Relaxed point defects in ZrGe2O6 (P-31m)

Each is one defect in a periodic cell, named by the atoms that it adds and removes. Nearby atoms may have rearranged, and its site needn't be the most stable one. Unless it was free, the lattice is the bulk crystal's, which may come from another functional.

One Ge vacancy (Ge15O48Zr8, charge -4), relaxed in r2SCAN:
71
Lattice="9.7411 0 0 4.8705 8.436 0 2.4353 -4.218 9.1586" pbc="T T T"
Zr 4.881 0.004 0.047
Zr 9.717 0.084 0.051
Zr 7.387 4.184 0.052
Zr 12.117 4.162 0.052
O 8.808 1.353 1.146
O 11.477 2.732 1.144
O 8.946 4.35 1.14
O 1.724 0 1.247
O 6.442 2.722 1.248
O 4.165 4.214 1.249
O 6.448 5.717 1.248
O 11.314 5.713 1.246
O 13.742 6.941 1.248
O 6.559 0.003 1.262
O 4.027 1.457 1.259
O 8.903 6.976 1.26
Ge 2.325 1.467 2.289
Ge 7.419 1.47 2.289
Ge 4.871 2.789 2.288
Ge 9.74 5.494 2.288
Ge 4.874 5.625 2.289
Ge 7.328 7.041 2.289
Ge 12.157 7.039 2.289
O 5.712 -1.463 3.32
O 10.611 -1.495 3.329
O 3.19 0.001 3.319
O 8.015 -0.003 3.33
O 5.719 1.459 3.317
O 13.041 2.72 3.332
O 5.579 4.21 3.33
O 8.168 5.708 3.329
O 13.039 5.716 3.329
O 10.678 1.35 3.437
O 8.013 2.73 3.433
O 10.542 4.352 3.434
Zr 4.881 0.004 4.53
Zr 9.753 0.084 4.527
Zr 7.367 4.152 4.528
Zr 12.099 4.192 4.525
O 4.02 -1.487 5.813
O 8.884 -1.495 5.827
O 6.589 0.005 5.816
O 11.463 -0.004 5.833
O 4.006 1.488 5.819
O 8.875 1.495 5.842
O 6.442 2.725 5.835
O 11.31 2.73 5.85
O 9.039 4.223 5.846
O 13.892 4.209 5.83
O 6.445 5.702 5.819
O 11.332 5.714 5.842
Ge 9.738 -2.823 6.841
Ge 12.17 -1.419 6.841
Ge 4.89 -2.803 6.869
Ge 7.327 -1.396 6.869
Ge 7.297 1.406 6.897
Ge 12.176 1.404 6.868
Ge 9.729 2.81 6.897
Ge 14.615 2.812 6.868
O 3.307 -2.721 7.89
O 8.17 -2.736 7.921
O 5.745 -1.482 7.896
O 10.603 -1.502 7.896
O 8.02 0.002 7.91
O 12.892 -0.009 7.887
O 5.722 1.487 7.906
O 10.601 1.491 7.905
O 8.162 2.727 7.919
O 13.034 2.722 7.918
O 10.463 4.222 7.925
O 15.324 4.213 7.902

One Ge vacancy (Ge15O48Zr8, charge -3, atomic moments summing to 0.9 μB), loosely relaxed in r2SCAN:
71
Lattice="9.7411 0 0 4.8705 8.436 0 2.4353 -4.218 9.1586" pbc="T T T"
Zr 4.879 0 0.035
Zr 9.726 0.068 0.046
Zr 7.372 4.187 0.049
Zr 12.126 4.18 0.042
O 11.465 2.734 1.146
O 8.955 4.338 1.137
O 1.722 0.002 1.249
O 8.818 1.355 1.158
O 6.445 2.722 1.248
O 4.166 4.213 1.245
O 6.447 5.719 1.245
O 11.316 5.715 1.241
O 13.744 6.939 1.247
O 6.566 0.01 1.269
O 4.019 1.464 1.256
O 8.9 6.975 1.258
Ge 2.329 1.47 2.286
Ge 7.417 1.47 2.297
Ge 4.873 2.794 2.288
Ge 9.738 5.496 2.276
Ge 4.875 5.623 2.288
Ge 7.325 7.039 2.289
Ge 12.163 7.036 2.289
O 5.709 -1.479 3.316
O 10.611 -1.493 3.333
O 3.174 0.009 3.323
O 8.015 -0.007 3.337
O 5.717 1.461 3.318
O 13.039 2.725 3.331
O 5.577 4.212 3.332
O 8.17 5.707 3.326
O 13.041 5.717 3.33
O 10.672 1.365 3.434
O 8.022 2.727 3.437
O 10.541 4.34 3.421
Zr 4.881 0.009 4.545
Zr 9.739 0.058 4.542
Zr 7.361 4.162 4.529
Zr 12.123 4.195 4.534
O 4.019 -1.486 5.811
O 8.885 -1.496 5.831
O 6.587 0.005 5.815
O 11.458 -0.006 5.831
O 4.006 1.488 5.819
O 8.879 1.489 5.839
O 6.442 2.727 5.837
O 11.315 2.733 5.847
O 9.039 4.222 5.843
O 13.89 4.212 5.832
O 6.446 5.7 5.821
O 11.333 5.711 5.839
Ge 9.743 -2.824 6.85
Ge 12.17 -1.417 6.845
Ge 4.888 -2.803 6.868
Ge 7.322 -1.398 6.87
Ge 7.301 1.408 6.891
Ge 12.172 1.402 6.868
Ge 9.733 2.81 6.892
Ge 14.616 2.813 6.869
O 3.306 -2.724 7.891
O 8.169 -2.736 7.921
O 5.742 -1.479 7.895
O 10.601 -1.498 7.9
O 8.022 0.002 7.907
O 12.896 -0.008 7.885
O 5.725 1.485 7.905
O 10.599 1.49 7.905
O 8.163 2.728 7.916
O 13.034 2.722 7.917
O 10.465 4.222 7.925
O 15.324 4.212 7.909

One interstitial O atom (Ge16O49Zr8, charge -2), loosely relaxed in r2SCAN:
73
Lattice="9.7411 0 0 4.8705 8.436 0 2.4353 -4.218 9.1586" pbc="T T T"
Zr 4.613 0 0.004
Zr 0.256 -0.002 0.165
O 2.418 0.009 0.707
O 6.553 0.019 1.218
O 8.896 1.535 1.227
O 4.068 1.572 1.234
O 11.296 2.691 1.227
O 6.475 2.776 1.219
O 4.167 4.225 1.225
O 9.036 4.223 1.238
O 11.358 5.67 1.222
O 6.425 5.756 1.223
O 8.954 6.866 1.245
O 13.744 6.895 1.203
O 10.62 -0.077 2.219
Ge 2.394 1.369 2.246
Ge 7.316 1.414 2.233
Ge 7.288 7.07 2.239
Ge 12.173 7.055 2.219
Ge 4.889 2.801 2.267
Ge 9.724 2.847 2.333
Ge 4.859 5.607 2.306
Ge 9.782 5.626 2.291
O 5.749 -1.447 3.307
O 3.17 0.006 3.295
O 8.051 0.004 3.292
O 5.752 1.474 3.31
O 13.051 2.719 3.299
O 8.117 2.776 3.313
O 5.553 4.145 3.311
O 10.504 4.274 3.318
O 8.203 5.714 3.298
O 13.017 5.711 3.309
O 10.652 1.771 3.529
O 5.847 6.558 3.595
Zr 9.891 -0.045 4.336
Zr 7.23 4.342 4.537
Zr 4.918 0.036 4.563
Zr 12.233 4.184 4.554
O 9.007 4.232 5.712
O 11.348 5.756 5.716
O 4.011 -1.461 5.785
O 8.952 -1.485 5.821
O 6.609 0.013 5.795
O 11.496 -0.001 5.811
O 4.065 1.498 5.835
O 8.912 1.456 5.752
O 11.386 2.72 5.786
O 6.463 2.758 5.82
O 13.925 4.227 5.848
O 6.488 5.682 5.936
Ge 9.749 2.797 6.722
Ge 4.891 -2.798 6.751
Ge 7.365 -1.407 6.811
Ge 7.35 1.427 6.815
Ge 9.758 -2.815 6.945
Ge 12.198 -1.397 6.894
Ge 12.217 1.421 6.858
Ge 14.655 2.845 6.939
O 10.565 4.218 7.62
O 3.369 -2.725 7.899
O 8.149 -2.731 7.909
O 5.759 -1.493 7.851
O 10.624 -1.448 7.943
O 8.056 0.016 7.882
O 12.929 0.006 7.911
O 5.771 1.46 7.896
O 10.617 1.513 7.872
O 13.045 2.738 7.926
O 8.22 2.752 7.859
O 15.394 4.225 7.973
Zr 4.921 -0.018 9.134
Zr 9.765 0.034 9.132

One interstitial O atom (Ge16O49Zr8, charge -1, atomic moments summing to 0.9 μB), loosely relaxed in r2SCAN:
73
Lattice="9.7411 0 0 4.8705 8.436 0 2.4353 -4.218 9.1586" pbc="T T T"
Zr 4.98 8.364 0.119
O 2.067 0.21 0.88
O 13.655 6.799 1.15
O 6.61 0.019 1.211
O 4.115 1.543 1.206
O 6.535 2.731 1.214
O 11.355 2.847 1.217
O 4.222 4.198 1.216
O 8.999 4.239 1.229
O 11.28 5.71 1.197
O 6.424 5.779 1.245
O 8.919 6.956 1.164
O 8.964 1.477 1.251
Ge 7.343 7.149 2.139
Ge 2.492 1.505 2.209
Ge 12.154 7.023 2.244
Ge 7.365 1.398 2.278
Ge 4.955 2.793 2.259
Ge 9.769 2.867 2.276
Ge 4.854 5.59 2.32
Ge 9.727 5.653 2.252
O 10.509 -0.544 2.453
O 3.176 0.057 3.25
O 5.71 -1.449 3.285
O 8.045 -0.034 3.303
O 5.782 1.456 3.308
O 10.712 1.666 3.341
O 3.37 2.763 3.298
O 8.19 2.75 3.315
O 5.646 4.137 3.289
O 10.44 4.29 3.322
O 12.952 5.649 3.275
O 8.136 5.803 3.262
O 15.328 6.467 3.815
Zr 9.864 -0.051 4.44
Zr 7.315 4.311 4.541
Zr 4.877 0.017 4.556
Zr 12.185 4.201 4.553
O 4.041 -1.48 5.813
O 8.925 -1.455 5.843
O 6.603 0.017 5.776
O 11.516 -0.015 5.808
O 4.051 1.514 5.794
O 8.926 1.478 5.764
O 11.362 2.712 5.788
O 6.486 2.775 5.775
O 9.047 4.232 5.775
O 13.922 4.253 5.809
O 11.349 5.726 5.781
O 6.518 5.678 5.912
Ge 4.9 -2.809 6.85
Ge 7.338 -1.385 6.818
Ge 7.352 1.432 6.783
Ge 12.222 1.409 6.847
Ge 9.771 2.803 6.791
Ge 14.662 2.856 6.847
Ge 9.779 -2.79 6.885
Ge 12.227 -1.405 6.911
O 5.775 1.501 7.834
O 10.557 4.203 7.786
O 3.345 -2.736 7.923
O 8.191 -2.706 7.896
O 5.765 -1.471 7.882
O 10.631 -1.449 7.93
O 8.037 0.032 7.879
O 12.952 0.022 7.902
O 10.63 1.486 7.874
O 8.211 2.744 7.87
O 13.075 2.75 7.883
O 15.382 4.231 7.927
Zr 7.314 -4.182 9.107
Zr 9.735 0.025 9.12
Zr 4.957 0.073 9.134

One interstitial Zr atom (Ge16O48Zr9, charge +4), loosely relaxed in r2SCAN:
73
Lattice="9.7411 0 0 4.8705 8.436 0 2.4353 -4.218 9.1586" pbc="T T T"
Zr 2.464 1.395 0.009
Zr 7.343 4.219 0.002
Zr 10.072 8.209 0.008
Zr 14.309 8.233 0.001
O 6.478 2.703 1.21
O 4.106 4.178 1.234
O 9.072 4.221 1.233
O 6.435 5.708 1.231
O 1.662 0.027 1.308
O 6.726 -0.017 1.276
O 4.063 1.384 1.255
O 8.963 1.453 1.255
O 11.394 2.753 1.296
O 11.271 5.821 1.282
O 13.69 6.845 1.281
O 8.877 6.983 1.261
Ge 4.912 2.795 2.226
Ge 7.361 1.429 2.297
Ge 9.742 2.833 2.297
Ge 4.882 5.577 2.303
Ge 9.715 5.625 2.323
Ge 7.3 6.984 2.301
Ge 12.183 7.023 2.445
Ge 2.424 1.371 2.738
O 10.593 -1.506 3.322
O 5.751 1.48 3.282
O 8.179 2.745 3.316
O 5.59 4.177 3.299
O 10.501 4.225 3.313
O 8.156 5.671 3.329
O 5.713 -1.501 3.383
O 3.166 -0.089 3.416
O 8.023 0.015 3.387
O 10.546 1.532 3.443
O 3.383 2.724 3.385
O 13.062 5.683 3.375
Zr 7.246 4.202 4.532
Zr 9.712 -0.085 4.63
Zr 5.007 0.056 4.579
Zr 12.186 4.21 4.583
O 3.953 -1.461 5.739
O 9.061 4.124 5.724
O 11.442 -0.019 5.83
O 4.016 1.444 5.782
O 8.927 1.462 5.844
O 6.481 2.69 5.774
O 13.901 4.217 5.792
O 6.445 5.676 5.837
O 11.368 5.754 5.785
O 8.864 -1.504 5.866
O 6.614 -0.01 5.876
O 11.371 2.734 5.854
Ge 4.844 -2.824 6.443
Ge 14.632 2.789 6.716
Ge 12.186 1.35 6.84
Ge 9.727 -2.815 6.86
Ge 7.325 -1.395 6.938
Ge 12.149 -1.42 6.855
Ge 7.378 1.409 6.86
Ge 9.784 2.774 6.865
O 3.322 -2.823 7.846
O 8.126 -2.782 7.928
O 10.614 -1.532 7.928
O 5.673 -1.43 7.9
O 12.939 -0.059 7.9
O 10.649 1.493 7.928
O 5.812 1.586 7.886
O 13.142 2.586 7.891
O 8.198 2.782 7.906
O 10.543 4.231 7.883
O 15.23 4.182 7.883
O 8.033 0.003 7.952
Zr 14.598 0.373 9.145

One interstitial Zr atom (Ge16O48Zr9, charge +3, atomic moments summing to 0.8 μB), loosely relaxed in r2SCAN:
73
Lattice="9.7411 0 0 4.8705 8.436 0 2.4353 -4.218 9.1586" pbc="T T T"
Zr 2.566 1.327 0.001
Zr 7.341 4.221 0.002
Zr 9.955 8.276 0.009
O 8.962 1.466 1.247
O 6.476 2.726 1.233
O 9.074 4.221 1.231
O 6.437 5.702 1.242
O 1.673 0.017 1.306
O 6.734 -0.008 1.27
O 11.422 2.73 1.315
O 4.112 4.19 1.252
O 11.28 5.798 1.287
O 13.71 6.865 1.267
O 8.86 6.964 1.279
O 4.093 1.419 1.371
Ge 7.36 1.424 2.288
Ge 4.918 2.817 2.272
Ge 9.758 2.828 2.285
Ge 4.873 5.591 2.296
Ge 9.715 5.624 2.326
Ge 7.299 6.986 2.317
Ge 12.179 7.041 2.408
Ge 2.438 1.405 2.72
O 10.592 -1.507 3.326
O 5.781 1.504 3.328
O 8.188 2.746 3.309
O 5.581 4.207 3.322
O 10.503 4.223 3.312
O 8.154 5.667 3.343
O 5.712 -1.489 3.37
O 3.15 -0.072 3.427
O 8.04 0.011 3.379
O 10.553 1.523 3.432
O 13.125 2.743 3.436
O 13.05 5.698 3.362
Zr 7.244 4.183 4.538
Zr 9.722 -0.081 4.62
Zr 4.996 0.058 4.577
Zr 12.186 4.224 4.59
O 3.958 -1.463 5.739
O 9.045 4.117 5.678
O 11.443 -0.029 5.836
O 4.025 1.433 5.794
O 8.899 1.453 5.819
O 6.461 2.696 5.796
O 11.366 2.704 5.811
O 13.893 4.215 5.807
O 6.445 5.675 5.837
O 11.346 5.766 5.77
O 8.866 -1.503 5.85
O 6.61 -0.007 5.87
Ge 4.822 -2.848 6.443
Ge 12.186 1.354 6.846
Ge 9.771 2.755 6.819
Ge 14.612 2.784 6.759
Ge 9.725 -2.813 6.864
Ge 7.324 -1.393 6.923
Ge 12.158 -1.429 6.865
Ge 7.362 1.409 6.868
O 3.346 -2.832 7.83
O 10.531 4.184 7.764
O 8.131 -2.756 7.912
O 10.615 -1.533 7.931
O 5.689 -1.436 7.903
O 12.93 -0.063 7.906
O 8.039 0.005 7.94
O 10.627 1.48 7.906
O 5.802 1.556 7.902
O 13.131 2.579 7.898
O 8.191 2.773 7.89
O 15.254 4.186 7.881
Zr 14.58 0.314 9.157
Zr 16.784 4.058 9.155

One interstitial Ge atom (Ge17O48Zr8, charge +4), loosely relaxed in r2SCAN:
73
Lattice="9.7411 0 0 4.8705 8.436 0 2.4353 -4.218 9.1586" pbc="T T T"
Zr 10.003 8.258 0.003
O 1.704 0.128 1.189
O 3.921 1.414 1.173
O 6.436 2.718 1.199
O 11.433 2.683 1.184
O 4.106 4.221 1.228
O 9.066 4.217 1.218
O 6.432 5.743 1.216
O 6.676 -0.003 1.269
O 8.919 1.467 1.25
O 11.277 5.812 1.271
O 13.691 6.896 1.277
O 8.88 6.978 1.253
Ge 4.874 2.836 2.211
Ge 7.318 1.441 2.292
Ge 9.724 2.816 2.272
Ge 4.88 5.62 2.294
Ge 9.719 5.618 2.314
Ge 7.317 7.006 2.278
Ge 12.169 7.042 2.424
Ge 2.429 1.393 2.613
O 5.679 1.484 3.238
O 10.602 -1.441 3.277
O 8.158 2.754 3.309
O 5.587 4.212 3.29
O 10.519 4.196 3.264
O 8.154 5.679 3.32
O 5.702 -1.503 3.38
O 3.153 -0.057 3.376
O 7.986 0.037 3.391
O 10.562 1.534 3.392
O 13.092 2.746 3.351
O 13.059 5.713 3.369
Zr 7.249 4.21 4.534
Zr 9.704 -0.041 4.619
Zr 4.96 0.055 4.576
Zr 12.19 4.229 4.577
O 3.959 -1.454 5.779
O 11.428 0.009 5.834
O 3.983 1.477 5.775
O 8.898 1.475 5.846
O 6.458 2.682 5.765
O 9.042 4.167 5.763
O 13.91 4.24 5.783
O 11.357 5.751 5.803
O 8.874 -1.482 5.865
O 6.556 -0.037 5.915
O 11.327 2.797 5.891
O 6.487 5.69 5.877
Ge 4.853 -2.805 6.539
Ge 14.617 2.806 6.731
Ge 12.158 1.393 6.841
Ge 9.741 -2.799 6.861
Ge 7.325 -1.41 6.943
Ge 12.158 -1.379 6.877
Ge 7.34 1.402 6.862
Ge 9.734 2.8 6.884
O 8.142 -2.768 7.925
O 10.621 -1.513 7.938
O 12.917 -0.013 7.903
O 10.619 1.53 7.937
O 5.769 1.571 7.885
O 13.104 2.646 7.883
O 8.163 2.775 7.905
O 15.252 4.195 7.878
O 3.398 -2.802 7.962
O 5.617 -1.527 7.981
O 8.005 0 7.956
O 10.476 4.343 7.973
Ge 4.873 -2.809 9.156
Zr 9.763 0.015 9.157
Zr 14.586 0.32 9.152
Zr 16.785 4.07 9.157

One interstitial Ge atom (Ge17O48Zr8, charge +2), loosely relaxed in r2SCAN:
73
Lattice="9.7411 0 0 4.8705 8.436 0 2.4353 -4.218 9.1586" pbc="T T T"
Ge 2.293 1.337 0.012
Zr 9.898 8.252 0.003
Zr 14.584 8.421 0.001
O 6.643 0.023 1.22
O 3.897 1.394 1.198
O 8.941 1.522 1.243
O 6.431 2.74 1.166
O 4.093 4.221 1.207
O 9.076 4.242 1.249
O 11.281 5.807 1.243
O 11.403 2.78 1.32
O 6.463 5.711 1.275
O 8.858 6.971 1.313
O 13.753 6.957 1.258
O 1.647 -0.032 1.603
Ge 7.323 1.464 2.231
Ge 4.842 2.816 2.178
Ge 9.752 2.842 2.326
Ge 4.868 5.621 2.268
Ge 9.745 5.64 2.341
Ge 12.194 7.065 2.323
Ge 7.307 6.976 2.428
Ge 2.412 1.333 2.68
O 5.709 1.51 3.216
O 5.747 -1.463 3.345
O 7.982 0.055 3.34
O 8.142 2.763 3.296
O 5.547 4.181 3.272
O 10.514 4.242 3.328
O 13.034 5.721 3.322
O 10.568 -1.566 3.423
O 13.088 2.724 3.367
O 8.184 5.65 3.378
O 3.22 -0.059 3.5
O 10.539 1.558 3.478
Zr 7.191 4.183 4.544
Zr 9.648 -0.081 4.607
Zr 5.032 0.088 4.576
Zr 12.228 4.256 4.574
O 4 -1.405 5.665
O 9.045 4.14 5.681
O 6.371 5.717 5.737
O 11.418 0.047 5.771
O 4.043 1.495 5.803
O 6.475 2.671 5.813
O 11.366 2.77 5.821
O 13.905 4.216 5.829
O 11.338 5.764 5.786
O 8.83 -1.502 5.881
O 6.598 -0.024 5.94
O 8.9 1.454 5.856
Ge 4.802 -2.8 6.499
Ge 12.133 -1.373 6.726
Ge 12.192 1.405 6.807
Ge 9.77 2.811 6.823
Ge 14.65 2.816 6.825
Ge 9.741 -2.809 6.887
Ge 7.365 1.397 6.923
Ge 7.295 -1.428 6.977
O 3.23 -2.758 7.575
O 12.902 -0.022 7.838
O 10.54 4.278 7.817
O 8.136 -2.781 7.944
O 10.607 -1.466 7.877
O 5.774 1.532 7.929
O 10.648 1.53 7.902
O 13.102 2.656 7.903
O 8.222 2.766 7.911
O 15.339 4.218 7.893
O 5.59 -1.538 7.963
O 8.023 -0.014 7.99
Zr 9.806 0.04 9.156
Zr 14.53 0.234 9.153

One interstitial Ge atom (Ge17O48Zr8, charge +3, atomic moments summing to 0.9 μB), loosely relaxed in r2SCAN:
73
Lattice="9.7411 0 0 4.8705 8.436 0 2.4353 -4.218 9.1586" pbc="T T T"
Ge 2.36 1.368 0.001
Zr 9.948 8.247 0.007
O 6.661 0.01 1.244
O 3.913 1.407 1.184
O 8.931 1.491 1.246
O 6.436 2.732 1.181
O 11.409 2.721 1.247
O 4.092 4.223 1.214
O 9.077 4.227 1.235
O 6.448 5.721 1.249
O 11.282 5.809 1.263
O 13.724 6.932 1.271
O 8.878 6.967 1.287
O 1.712 0.03 1.408
Ge 4.854 2.826 2.185
Ge 7.32 1.455 2.259
Ge 9.743 2.822 2.297
Ge 4.874 5.617 2.28
Ge 9.733 5.624 2.334
Ge 7.318 6.987 2.355
Ge 12.18 7.055 2.377
Ge 2.427 1.354 2.653
O 5.695 1.502 3.224
O 8.155 2.756 3.302
O 5.563 4.194 3.28
O 10.52 4.213 3.297
O 13.049 5.719 3.347
O 5.726 -1.487 3.368
O 10.587 -1.501 3.351
O 3.192 -0.063 3.449
O 7.98 0.048 3.367
O 10.553 1.535 3.432
O 13.087 2.737 3.355
O 8.169 5.657 3.353
Zr 7.216 4.193 4.537
Zr 9.672 -0.062 4.618
Zr 5.004 0.078 4.577
Zr 12.213 4.243 4.577
O 3.976 -1.42 5.709
O 9.038 4.16 5.724
O 11.417 0.032 5.801
O 4.01 1.488 5.784
O 6.465 2.673 5.787
O 13.91 4.227 5.806
O 6.427 5.706 5.802
O 11.346 5.752 5.799
O 8.846 -1.494 5.873
O 6.582 -0.032 5.929
O 8.899 1.47 5.853
O 11.342 2.791 5.858
Ge 4.821 -2.79 6.509
Ge 12.143 -1.37 6.799
Ge 12.171 1.402 6.819
Ge 14.633 2.807 6.775
Ge 9.736 -2.802 6.874
Ge 7.354 1.398 6.895
Ge 9.748 2.813 6.858
Ge 7.307 -1.422 6.969
O 3.312 -2.746 7.749
O 8.138 -2.781 7.937
O 10.61 -1.489 7.905
O 12.905 -0.009 7.869
O 10.633 1.536 7.92
O 5.771 1.551 7.907
O 13.106 2.65 7.891
O 8.189 2.773 7.909
O 15.301 4.205 7.882
O 10.494 4.307 7.909
O 5.607 -1.529 7.97
O 8.017 -0.007 7.974
Zr 14.551 0.28 9.144
Zr 9.789 0.031 9.155
Zr 16.893 4.134 9.155

O in place of one Zr atom (Ge16O49Zr7, charge +2, atomic moments summing to 1.7 μB), loosely relaxed in r2SCAN:
72
Lattice="9.7411 0 0 4.8705 8.436 0 2.4353 -4.218 9.1586" pbc="T T T"
O 9.914 0.1 0.639
O 9.287 1.106 0.911
O 13.662 6.783 1.136
O 6.622 0.04 1.213
O 1.804 0.059 1.173
O 4.148 4.205 1.232
O 6.429 5.714 1.196
O 11.299 5.704 1.235
O 8.853 6.952 1.219
O 4.009 1.495 1.26
O 6.472 2.698 1.265
O 11.29 2.769 1.303
O 9.031 4.181 1.274
Ge 2.446 1.454 2.319
Ge 4.846 2.83 2.291
Ge 4.867 5.594 2.276
Ge 9.729 5.671 2.269
Ge 7.283 7.012 2.259
Ge 12.153 7.024 2.267
Ge 7.15 1.379 2.408
Ge 9.828 2.95 2.444
O 10.557 -1.458 3.238
O 8.098 0.011 3.201
O 8.191 2.663 3.246
O 5.718 -1.429 3.293
O 3.102 -0.004 3.306
O 10.56 1.472 3.275
O 13.018 2.76 3.348
O 5.606 4.22 3.321
O 8.143 5.708 3.311
O 13.032 5.72 3.329
O 5.664 1.526 3.409
O 10.444 4.327 3.422
Zr 4.796 -0.052 4.61
Zr 9.769 -0.021 4.613
Zr 7.299 4.274 4.601
Zr 12.228 4.272 4.623
O 3.999 -1.498 5.782
O 8.869 -1.494 5.806
O 6.582 -0.01 5.784
O 11.452 -0.032 5.831
O 4 1.484 5.815
O 8.875 1.465 5.773
O 11.324 2.707 5.783
O 8.987 4.186 5.836
O 13.91 4.213 5.819
O 6.43 5.691 5.828
O 11.292 5.705 5.829
O 6.477 2.78 5.902
Ge 7.293 1.362 6.838
Ge 9.768 2.796 6.813
Ge 4.843 -2.821 6.901
Ge 9.727 -2.796 6.86
Ge 7.288 -1.413 6.854
Ge 12.194 -1.431 6.919
Ge 12.167 1.401 6.859
Ge 14.592 2.775 6.867
O 3.351 -2.652 7.906
O 8.17 -2.736 7.903
O 5.752 -1.483 7.914
O 10.592 -1.51 7.934
O 8.041 -0.006 7.891
O 12.879 0.03 7.912
O 5.714 1.445 7.885
O 10.578 1.473 7.891
O 8.19 2.68 7.897
O 13.028 2.748 7.906
O 10.484 4.19 7.875
O 15.308 4.203 7.924
Zr 7.265 -4.202 9.122
Zr 4.848 -0.028 9.123
Zr 9.743 -0.017 9.147

O in place of one Zr atom (Ge16O49Zr7, charge -2, atomic moments summing to 1.8 μB), loosely relaxed in r2SCAN:
72
Lattice="9.7411 0 0 4.8705 8.436 0 2.4353 -4.218 9.1586" pbc="T T T"
O 14.346 7.974 0.582
O 13.761 6.959 1.114
O 1.856 -0.014 1.245
O 4.025 1.503 1.237
O 8.799 1.606 1.248
O 9.022 4.24 1.232
O 6.563 -0.008 1.274
O 6.411 2.758 1.251
O 11.329 2.758 1.267
O 4.15 4.246 1.266
O 6.45 5.674 1.267
O 11.341 5.721 1.262
O 8.925 6.941 1.252
Ge 2.419 1.381 2.261
Ge 7.317 1.433 2.273
Ge 4.857 2.79 2.299
Ge 9.721 2.792 2.265
Ge 9.724 5.604 2.291
Ge 7.322 7.047 2.263
Ge 4.945 5.545 2.363
Ge 12.079 7.056 2.358
O 10.58 -1.484 3.289
O 8.05 -0.018 3.297
O 5.742 1.475 3.324
O 10.593 1.474 3.328
O 13.018 2.722 3.328
O 10.448 4.206 3.319
O 8.144 5.705 3.324
O 13.054 5.741 3.267
O 5.696 -1.517 3.382
O 3.18 0.003 3.373
O 8.146 2.761 3.374
O 5.583 4.168 3.382
Zr 4.842 0.026 4.617
Zr 9.763 0.01 4.602
Zr 7.34 4.208 4.638
Zr 12.149 4.195 4.61
O 4.034 -1.457 5.78
O 8.884 -1.508 5.804
O 6.601 0.012 5.82
O 11.474 -0.014 5.826
O 8.903 1.448 5.767
O 4.011 1.513 5.833
O 6.437 2.723 5.818
O 11.298 2.724 5.817
O 9.037 4.214 5.819
O 13.836 4.219 5.76
O 6.437 5.714 5.802
O 11.3 5.702 5.819
Ge 7.309 -1.409 6.841
Ge 4.839 -2.808 6.911
Ge 9.747 -2.838 6.883
Ge 12.195 -1.442 6.904
Ge 7.317 1.416 6.894
Ge 12.172 1.404 6.865
Ge 9.71 2.802 6.908
Ge 14.616 2.838 6.9
O 8.13 -2.726 7.896
O 3.353 -2.632 7.899
O 5.759 -1.462 7.906
O 10.575 -1.458 7.885
O 8.038 -0.041 7.899
O 12.906 0.031 7.908
O 5.711 1.46 7.916
O 10.618 1.459 7.903
O 8.221 2.607 7.889
O 12.994 2.725 7.907
O 10.501 4.211 7.892
O 15.19 4.22 7.884
Zr 4.848 -0.042 9.134
Zr 9.736 -0.018 9.133
Zr 12.177 4.223 9.13

O in place of one Zr atom (Ge16O49Zr7, charge -4), loosely relaxed in r2SCAN:
72
Lattice="9.7411 0 0 4.8705 8.436 0 2.4353 -4.218 9.1586" pbc="T T T"
Zr 4.869 0.014 -0.001
Zr 7.318 4.163 0.007
Zr 12.21 4.269 0.012
O 14.253 7.873 0.904
O 1.979 0.045 1.185
O 8.769 1.764 1.175
O 9.003 4.299 1.247
O 13.581 6.642 1.206
O 6.554 -0.016 1.274
O 4.081 1.507 1.259
O 6.407 2.758 1.262
O 11.352 2.802 1.267
O 4.14 4.157 1.293
O 6.454 5.657 1.254
O 11.272 5.674 1.286
O 8.932 6.958 1.255
Ge 2.439 1.398 2.238
Ge 7.367 1.405 2.227
Ge 9.723 2.822 2.238
Ge 7.275 7.077 2.201
Ge 4.886 2.783 2.334
Ge 4.885 5.573 2.323
Ge 9.704 5.637 2.313
Ge 12.141 7.013 2.329
O 10.584 -1.49 3.289
O 8.053 -0.02 3.303
O 5.778 1.465 3.333
O 10.593 1.485 3.294
O 10.416 4.212 3.338
O 8.123 5.738 3.322
O 5.718 -1.495 3.374
O 3.176 0.003 3.385
O 13.031 2.698 3.353
O 8.147 2.758 3.384
O 5.593 4.198 3.371
O 13.002 5.655 3.394
Zr 9.775 0.011 4.546
Zr 4.837 0.032 4.591
Zr 7.355 4.219 4.611
Zr 12.134 4.199 4.597
O 8.915 1.433 5.747
O 13.823 4.215 5.748
O 4.045 -1.454 5.775
O 8.882 -1.49 5.797
O 6.602 0.018 5.812
O 11.483 -0.013 5.818
O 4.012 1.516 5.828
O 6.44 2.738 5.79
O 11.295 2.695 5.828
O 9.052 4.22 5.803
O 6.441 5.722 5.78
O 11.298 5.711 5.826
Ge 7.304 -1.393 6.847
Ge 4.843 -2.804 6.918
Ge 9.741 -2.83 6.857
Ge 12.204 -1.442 6.895
Ge 7.333 1.433 6.873
Ge 12.178 1.392 6.881
Ge 9.719 2.791 6.902
Ge 14.622 2.858 6.887
O 10.572 -1.444 7.848
O 8.127 -2.713 7.89
O 3.346 -2.646 7.884
O 5.751 -1.451 7.912
O 8.036 -0.026 7.902
O 12.921 0.021 7.911
O 10.62 1.445 7.916
O 5.713 1.464 7.859
O 8.228 2.626 7.857
O 13.002 2.722 7.913
O 10.523 4.21 7.87
O 15.186 4.243 7.857
